Relaxed structures from a DFT study of H2S adsorbed on Si0.5Ge0.5(100)-(2×1), with one H on each dimer atom

They can include metastable forms and reference structures, such as a clean host or a free molecule. Learned potentials proposed many of the starting structures, and made any amorphous part.

A slab (Ge28H26SSi28), relaxed in r2SCAN+rVV10 with the first 32 atoms held:
83
Lattice="11.0667 0 0 0 11.0667 0 0 0 28" pbc="T T F"
H 3.598 0.842 5.015
H 9.121 0.841 5.006
H 4.704 1.916 5.021
H 10.257 1.954 5.036
H 0.807 3.582 5.037
H 6.372 3.599 5.017
H 1.93 4.685 5.029
H 7.483 4.721 5.046
H 9.133 6.326 5.044
H 3.584 6.371 5
H 4.724 7.489 5.036
H 10.237 7.505 5.044
H 0.831 9.102 5.049
H 6.342 9.119 5.042
H 1.928 10.234 5.017
H 7.467 10.225 5.018
Ge 2.767 0 5.959
Ge 8.3 0 5.959
Si 0 2.767 5.959
Ge 5.533 2.767 5.959
Ge 2.767 5.533 5.959
Si 8.3 5.533 5.959
Si 0 8.3 5.959
Si 5.533 8.3 5.959
Si 1.383 1.383 7.343
Ge 6.917 1.383 7.343
Si 4.15 4.15 7.343
Ge 9.683 4.15 7.343
Si 1.383 6.917 7.343
Si 6.917 6.917 7.343
Ge 4.15 9.683 7.343
Ge 9.683 9.683 7.343
Si 2.724 2.808 8.675
Si 0.052 5.513 8.703
Ge 5.532 5.533 8.721
Ge 2.753 8.277 8.742
Si 8.259 8.302 8.688
Si 5.549 11.048 8.714
Ge 11.065 0.045 8.76
Ge 8.332 2.741 8.786
Ge 4.119 1.387 9.985
Ge 9.668 6.901 9.986
Si 1.371 4.131 10.139
Si 6.931 4.162 10.059
Si 1.394 9.699 10.055
Si 9.718 1.401 10.227
Ge 4.156 6.912 10.223
Ge 6.905 9.666 10.166
Ge 5.53 2.781 11.369
Si 8.28 5.543 11.351
Ge 11.058 8.32 11.367
Si 2.768 11.057 11.35
Si 0.04 2.768 11.58
Ge 2.727 5.49 11.633
Si 5.532 8.301 11.632
Ge 8.342 11.061 11.627
Si 1.461 1.288 12.818
Ge 9.633 4.241 12.848
Si 6.986 6.838 12.832
Si 4.082 9.772 12.827
Ge 6.832 1.436 12.922
Ge 1.282 6.983 12.949
Si 9.779 9.613 12.902
Ge 4.223 4.073 12.969
Si 5.007 0.442 14.099
Ge 3.27 2.155 14.145
Si 6.08 5.072 14.107
Si 10.498 6.064 14.135
Ge 8.782 7.796 14.107
Ge 2.26 8.891 14.117
Si 0.502 10.6 14.065
Ge 7.785 3.317 14.153
H 5.358 0.024 15.488
H 5.774 5.495 15.507
H 10.781 5.678 15.548
H 8.353 8.166 15.536
H 0.161 11.01 15.46
H 2.85 2.446 15.595
H 8.191 2.978 15.597
H 2.668 8.59 15.571
S 2.433 5.213 16.24
H 3.741 5.131 16.532
H 2.402 6.528 16.514
